Relaxed structures from a DFT study of interstitial H near the interface of amorphous HfO2 on amorphous InGaZn4O7

They can include metastable forms and reference structures, such as a clean host or a free molecule. Learned potentials proposed many of the starting structures, and made any amorphous part.

A periodic cell (Ga22HHf80In22O314Zn88, charge -1), relaxed in HSE06:
527
Lattice="11 11 0 -11 11 0 0 0 26.5684" pbc="T T T"
O -6.603 8.616 0.142
O 4.411 8.603 0.057
O -0.042 7.089 0.53
O -0.058 18.097 0.547
O 2.944 6.479 0.593
O 2.94 17.507 0.669
O -4.193 8.921 0.841
In 1.493 13.501 0.846
In 1.52 2.492 0.877
O 6.798 8.946 0.883
O -1.253 9.46 0.867
O -1.242 20.482 0.889
Zn 0.151 10.795 1.033
Zn -3.628 7.052 1.087
Zn -3.662 18.073 1.097
Zn 0.222 21.76 1.103
O -4.839 5.528 1.317
Zn 2.844 8.395 1.304
O -4.87 16.499 1.326
O 1.303 4.472 1.419
O 1.876 9.993 1.413
Zn 5.935 12.763 1.392
Zn -8.119 8.405 1.469
In -2.99 10.466 1.518
O -5.793 10.951 1.528
O 5.169 10.958 1.477
Zn -5.078 12.787 1.514
O 1.305 15.464 1.459
O -9.077 10.014 1.648
In 8.017 10.48 1.551
Zn 4.376 6.05 1.897
O -0.096 1.574 2.036
O -0.1 12.577 2.012
Zn 4.428 17.06 1.975
Zn 3.334 11.061 2.149
O -3.097 12.425 2.11
Zn -0.816 7.882 2.178
Zn -0.836 18.875 2.196
Zn -7.592 11.119 2.289
O 7.851 12.398 2.266
Zn -5.403 9.081 2.427
Zn 5.562 9.172 2.461
O -8.324 12.93 2.526
O 2.649 12.86 2.465
O 5.433 14.179 2.578
O -2.096 4.091 2.691
Zn -4.078 4.348 2.698
O 4.217 7.86 2.744
Ga -1.675 13.344 2.744
O -2.099 15.107 2.685
Zn -4.069 15.402 2.692
Ga -1.678 2.333 2.768
O -2.549 7.177 2.761
O -2.583 18.187 2.785
O -6.751 7.834 2.899
O -5.486 14.079 2.914
Zn 1.4 5.197 3.161
Zn 1.501 16.183 3.196
O -3.876 9.823 3.487
O 3.403 5.501 3.559
O 7.064 9.932 3.56
O 3.484 16.426 3.602
O 0.144 17.522 3.649
Zn 0.994 1.856 3.746
O 0.09 6.532 3.657
Zn 1.007 12.84 3.719
In 3.765 14.211 3.715
In -7.339 14.342 3.848
O -0.726 9.174 3.922
O -0.749 20.151 3.925
O 3.995 10.561 3.994
In -1.958 5.66 4.138
In -1.955 16.666 4.149
O -6.918 10.812 4.188
O 1.593 3.615 4.378
Ga 3.666 7.166 4.436
Zn -2.733 8.598 4.405
Zn 8.21 8.637 4.449
Zn 5.792 11.216 4.385
O 1.76 14.53 4.407
O -1.048 1.851 4.508
Zn -4.997 11.091 4.453
O -1.013 12.874 4.486
O -3.919 4.857 4.618
O 2.193 8.359 4.599
H -3.97 12.421 4.568
Ga 3.62 18.042 4.64
O 2.231 19.411 4.576
Zn -0.888 10.941 4.743
Zn 10.149 10.923 4.727
O -3.894 15.754 4.679
Ga 0.404 7.956 4.788
Ga 0.448 18.971 4.762
Zn -4.564 13.935 4.9
O 5.021 13.071 5.039
O -9.706 11.312 5.109
O 1.294 11.309 5.101
Ga 2.751 10.047 5.183
Ga -8.206 10.073 5.215
O 5.086 7.45 5.523
Zn 6.382 14.347 5.516
O -6.381 13.914 5.606
O -2.721 7.152 5.672
O -5.934 7.402 5.716
O -2.745 18.126 5.682
O -0.894 15.95 5.833
O -0.98 4.932 5.881
Zn 1.1 15.682 5.887
Zn 1.026 4.669 5.95
Zn -4.543 17.098 5.974
Zn -1.417 3.026 6.117
Zn -4.481 6.14 6.075
O -2.121 10.383 6.121
O 8.898 10.393 6.107
Zn -1.394 14.057 6.118
O 2.425 17.104 6.204
O 2.304 6.022 6.437
O 6.024 10.855 6.364
O -5.041 10.861 6.478
O 0.046 7.922 6.577
O 0.109 18.936 6.564
Ga 1.211 1.32 6.688
Zn 5.363 8.971 6.698
Zn -6.326 12.392 6.726
Ga 1.2 12.355 6.654
Zn 4.681 12.301 6.774
O -3.094 13.376 6.847
O 7.781 13.4 6.756
O 0.476 2.961 6.945
Zn -5.699 8.959 6.874
O -7.732 9.455 6.924
O 3.359 9.554 6.875
Ga 7.692 11.489 6.948
O 0.519 14.016 6.919
O 5.382 15.508 6.9
Ga -3.315 11.492 6.962
In -1.547 6.55 7.338
In -1.474 17.525 7.319
Zn -0.816 9.569 7.39
O -8.126 12.07 7.426
O 2.861 12.139 7.414
Zn -0.814 20.556 7.355
O -5.404 16.189 7.529
Zn 3.735 16.327 7.474
Zn 3.703 5.33 7.582
Zn 2.002 18.668 7.574
O 0.111 0.278 7.732
Zn 1.862 7.545 7.667
O 0.087 11.33 7.699
O -3.356 5.519 8.018
O -2.926 16.3 8.245
O 6.328 8.281 8.272
In -4.192 14.569 8.266
O -4.712 8.315 8.443
In 6.587 14.67 8.45
Ga -8.316 10.445 8.517
Ga 2.681 10.445 8.46
O 5.253 13.024 8.512
O -5.702 13.085 8.501
Zn 0.677 3.898 8.735
O -0.288 5.594 8.743
Zn 0.687 14.926 8.72
O -0.1 16.695 8.732
O -1.617 19.389 8.728
O -1.617 8.386 8.766
O 1.409 9.122 8.792
O -3.301 11.226 8.772
O 7.681 11.202 8.751
O 3.508 17.881 8.784
O 2.659 15.148 8.907
O 1.472 20.082 8.905
O 2.627 4.147 8.96
O 3.377 6.951 8.976
Zn 3.331 13.345 9.212
Zn -7.62 13.372 9.215
Zn 4.631 8.34 9.405
Ga 0.271 11.934 9.438
In -4.361 17.309 9.378
Ga 0.269 0.93 9.46
In -4.25 6.493 9.622
O -6.788 10.245 9.644
O 4.205 10.24 9.593
Zn -5.244 11.546 9.582
Zn 5.761 11.51 9.587
Zn -6.426 8.309 9.692
O -0.291 2.603 9.818
In -3.302 9.346 9.843
In 7.655 9.259 9.787
O -8.935 11.793 9.839
O 2.07 11.752 9.828
O -0.237 13.616 9.806
O 5.378 15.928 10.072
In -0.068 8.954 10.301
O -5.692 16.005 10.347
In -0.133 19.948 10.257
O -0.856 10.9 10.394
O 10.116 10.902 10.394
Zn 8.249 12.313 10.44
Zn -2.757 12.364 10.445
O -3.629 14.124 10.384
O 7.364 14.102 10.416
In 3.322 16.543 10.426
Ga -0.755 16.951 10.413
In 3.292 5.525 10.528
Ga -0.706 5.938 10.476
O 6.086 7.924 10.737
O -2.584 17.16 10.85
O -2.554 6.12 10.88
O -4.777 8.039 10.951
O 0.54 7.146 11.075
O -4.091 11.011 11.107
O 6.883 10.966 11.093
O -6.922 13.097 11.063
O 4.052 13.112 11.068
O 0.416 18.183 11.149
Zn -5.422 14.361 11.357
Zn 5.565 14.356 11.379
O -2.016 8.885 11.507
O 8.899 8.899 11.481
In 3.359 10.975 11.535
Zn -2.568 4.268 11.623
O -7.272 7.317 11.6
In -7.654 11.032 11.551
Zn -2.599 15.318 11.571
O -0.573 4.57 11.723
O -0.562 15.585 11.674
Zn -0.233 2.638 11.771
Zn -0.251 13.659 11.76
O 1.613 9.826 11.948
O -9.404 9.922 11.988
O 2.28 4.62 12.141
O 2.405 15.721 12.135
Zn 2.01 19.051 12.1
O 3.699 6.911 12.179
Zn 2.057 7.977 12.207
Zn -1.555 10.647 12.244
Zn 9.424 10.626 12.242
O -1.908 12.617 12.298
O 9.078 12.607 12.295
Ga 5.226 7.915 12.411
Zn -8.242 13.701 12.432
Zn 2.723 13.717 12.375
Zn -2.738 7.405 12.522
Zn -2.678 18.355 12.489
Ga -5.841 8.022 12.594
O 4.725 9.675 12.559
O -6.266 9.823 12.643
Zn 6.354 10.774 12.942
O 1.013 1.889 13.001
Zn -4.598 10.832 12.955
O 1.024 12.866 12.959
Zn 0.521 16.535 13.033
Zn 0.579 5.444 13.086
O -5.851 14.995 13.228
O 5.143 14.999 13.202
O -4.495 7.019 13.424
O 6.54 7.076 13.403
O 3.777 11.882 13.47
O -7.298 12.01 13.481
O -2.805 15.138 13.524
O -2.82 4.107 13.556
Zn 3.511 5.152 13.645
Zn -9.949 10.905 13.707
Zn 1.059 10.87 13.691
O 1.454 18.169 13.731
O 1.362 7.138 13.803
O -4.439 12.639 13.813
O 6.547 12.611 13.802
Zn 3.469 15.973 13.79
O -1.5 6.686 13.896
O -0.797 9.997 13.895
Ga -2.721 13.315 13.852
Ga 8.269 13.278 13.858
Zn -4.497 16.126 13.926
O -1.421 17.681 13.861
O -0.801 20.994 13.885
Zn -4.506 5.089 13.968
Zn -0.283 8.13 14.33
O -3.835 9.588 14.282
O 7.146 9.622 14.32
Zn -0.235 19.149 14.301
O 2.935 14.127 14.4
O 2.952 3.246 14.455
O -6.507 8.156 14.646
Zn 4.083 10.23 14.623
Zn -6.935 10.315 14.603
O -0.071 15.299 14.617
O -0.076 4.295 14.659
Hf 4.811 13.199 14.699
Hf -6.187 13.281 14.682
O 4.498 8.252 14.866
O 2.171 9.739 14.914
O -8.8 9.758 14.926
Hf 1.133 2.719 14.997
Hf 1.088 13.689 14.982
O 9.297 12.543 15.19
O -1.689 12.57 15.182
Hf -1.735 5.276 15.345
Hf -1.725 16.285 15.33
Hf 2.56 7.732 15.445
Hf -2.27 10.345 15.371
Hf 8.743 10.339 15.384
Hf 2.574 18.726 15.404
O 3.102 5.784 15.47
Hf -4.499 7.846 15.509
Hf 6.496 7.876 15.516
O 3.048 16.749 15.502
O -3.75 5.897 15.617
O -10.032 11.883 15.613
O 0.947 11.857 15.591
O -3.74 16.922 15.584
O -6.229 11.706 16.018
O -2.548 8.358 16.11
O 4.778 11.69 16.055
O -5.9 14.783 16.08
O 5.059 14.765 16.054
O 0.636 18.946 16.125
O -2.519 19.36 16.107
O -2.82 3.776 16.239
O 0.618 7.986 16.173
O -2.811 14.793 16.229
O -3.468 11.486 16.54
O -0.793 10.021 16.644
O 7.551 11.467 16.578
O -0.744 21.011 16.627
O 1.814 3.331 16.835
O 1.803 14.304 16.8
Hf -9.689 10.288 16.865
Hf 1.276 10.275 16.866
O -5.625 6.574 17.01
O 5.402 6.566 17.034
O -5.164 9.112 16.967
Hf 3.385 4.633 17.127
O -1.198 6.038 17.137
O 5.913 9.101 17.055
O -1.185 17.037 17.121
O -8.104 8.75 17.19
O 2.864 8.768 17.233
Hf -2.276 13.095 17.217
Hf 8.735 13.084 17.221
Hf 3.356 15.613 17.179
Hf -4.422 4.708 17.37
Hf -4.41 15.743 17.367
Hf -0.904 19.044 17.447
Hf -0.938 8.048 17.461
Hf -5.159 11.075 17.651
Hf 5.858 11.066 17.688
O -0.758 3.511 18.056
O -9.057 11.704 18.085
O 1.915 11.696 18.076
O -0.756 14.523 18.053
Hf -6.53 7.924 18.18
Hf 4.478 7.937 18.177
O -0.858 1.036 18.308
O 2.98 6.22 18.332
O -0.866 12.052 18.301
O 7.237 13.847 18.33
O -3.76 13.874 18.327
O 2.983 17.224 18.36
Hf 0.904 2.304 18.516
Hf 0.89 13.301 18.513
O -6.111 15.28 18.516
O 4.882 15.252 18.517
O 0.343 20.377 18.634
O -3.338 5.798 18.746
O 0.279 9.403 18.656
O -3.309 16.836 18.759
O -2.285 8.66 18.913
O -2.234 19.656 18.923
O -6.259 9.874 18.962
O 4.717 9.88 18.972
O -3.514 11.284 19
O 7.483 11.265 19.041
O 2.318 3.788 19.226
Hf -1.463 5.085 19.185
O -5.913 12.483 19.202
O 5.088 12.48 19.231
O 2.323 14.796 19.194
Hf -1.436 16.104 19.188
O 0.313 6.865 19.347
O 0.298 17.839 19.34
Hf -1.649 10.599 19.556
Hf 9.353 10.6 19.57
O -5.383 7.412 19.836
O 5.624 7.417 19.826
Hf 1.85 5.673 20.076
Hf -6.814 14.222 20.078
Hf 4.18 14.213 20.104
Hf 1.843 16.67 20.099
Hf -3.356 7.664 20.284
Hf -3.797 12.977 20.304
Hf 7.198 12.968 20.325
Hf -3.339 18.652 20.269
O -2.355 3.613 20.378
Hf 1.052 8.751 20.363
O -2.349 14.623 20.367
Hf 1.065 19.765 20.369
O 0.627 1.984 20.521
Hf -6.646 10.963 20.549
O 0.625 12.991 20.519
O 2.74 7.556 20.645
O -8.605 10.305 20.57
O 2.387 10.291 20.57
Hf 4.347 10.954 20.568
O -0.067 4.661 20.718
O -0.053 15.661 20.731
O 2.736 18.561 20.653
O -2.026 12.107 20.839
O -2.018 6.389 20.911
O 8.977 12.107 20.857
O -2.012 17.386 20.941
O -0.128 21.328 21.046
O -0.137 10.324 21.052
O -5.111 14.391 21.116
O 5.893 14.405 21.109
O 3.567 4.976 21.197
O 3.318 12.649 21.186
O -7.667 12.658 21.176
O 3.559 15.976 21.196
O -2.665 9.494 21.28
O 8.348 9.498 21.289
O -4.843 11.502 21.424
O 6.151 11.503 21.44
Hf -0.988 2.719 21.566
Hf -1.001 13.722 21.567
Hf -6.323 7.373 21.674
Hf 4.694 7.358 21.662
Hf -9.411 11.715 21.844
Hf 1.567 11.694 21.834
O -6.287 9.43 21.883
O 4.725 9.417 21.883
O 6.719 7.946 22.138
O -4.296 7.955 22.15
O -0.055 7.97 22.059
O -0.044 18.979 22.064
O 1.392 5.916 22.305
O 1.399 16.932 22.327
Hf -0.783 5.873 22.442
Hf -0.77 16.877 22.464
O -5.289 5.871 22.66
O 5.741 5.863 22.654
Hf -4.396 10.008 22.686
Hf 6.617 10.002 22.687
O -3.14 13.529 22.659
O 7.836 13.515 22.666
Hf -1.119 9.844 22.844
Hf -1.11 20.851 22.842
O -0.162 12.152 22.94
O -0.153 1.131 22.954
O 1.698 3.218 22.955
O -9.373 9.727 22.999
O 1.612 9.714 23.007
O 1.754 14.267 22.989
Hf -4.471 15.043 22.971
Hf 6.541 15.062 22.964
Hf 2.926 4.635 23.123
O -0.725 3.932 23.184
O -0.693 14.93 23.187
Hf 2.971 15.69 23.155
O 3.564 7.289 23.347
O -2.747 5.486 23.401
Hf 1.533 7.697 23.442
O -2.725 16.456 23.446
O 3.553 18.269 23.369
O -2.723 10.876 23.526
Hf 1.53 18.713 23.459
O 8.286 10.866 23.556
O 4.626 14.474 23.631
O -6.397 14.471 23.656
O -2.185 8.268 23.79
O -8.602 11.99 23.784
O 2.351 11.982 23.775
O -2.161 19.249 23.784
Hf -3.902 7.063 24.097
Hf -3.878 18.057 24.086
O 5.734 11.583 24.233
O -5.287 11.624 24.251
Hf 0.52 2.451 24.508
O -0.043 6.711 24.456
O -4.959 8.888 24.476
O 6.081 8.876 24.471
Hf 0.546 13.464 24.485
O -0.032 17.718 24.478
Hf -3.236 12.481 24.635
Hf 7.749 12.492 24.634
O -0.231 9.658 24.733
O -0.21 20.648 24.729
O 2.459 5.662 24.82
Hf 4.057 12.87 24.84
Zn -1.878 4.136 24.88
Hf -6.929 12.877 24.9
Zn -1.866 15.118 24.879
O 2.471 16.669 24.883
Hf -9.154 10.438 24.979
Hf 1.834 10.423 24.998
O -3.848 14.534 24.961
O 7.181 14.574 24.957
O -1.466 2.083 25.1
O -1.461 13.103 25.095
O -5.412 6.125 25.267
O 5.609 6.104 25.26
O 2.134 8.394 25.265
O 2.155 19.426 25.276
Hf 3.915 7.144 25.419
Hf -7.103 7.167 25.484
O 2.38 2.903 25.6
Hf -1.148 8.077 25.633
O 2.406 13.888 25.597
Hf -1.145 19.085 25.643
O -0.038 4.107 25.703
O 3.669 11.008 25.727
O -0.008 15.102 25.726
O -7.338 11.018 25.773
O -2.789 6.941 25.887
O -2.803 17.974 25.908
Hf -5.433 10.173 26.048
Hf 5.573 10.177 26.025
O 0.81 11.881 26.027
O 0.831 0.859 26.063
O -3.685 11.307 26.248
Zn -5.106 15.377 26.236
O 7.298 11.367 26.3
Zn 5.896 15.391 26.256
Hf 1.085 5.624 26.356
O 5.119 13.584 26.356
Hf 1.091 16.631 26.404
O -5.925 13.603 26.483
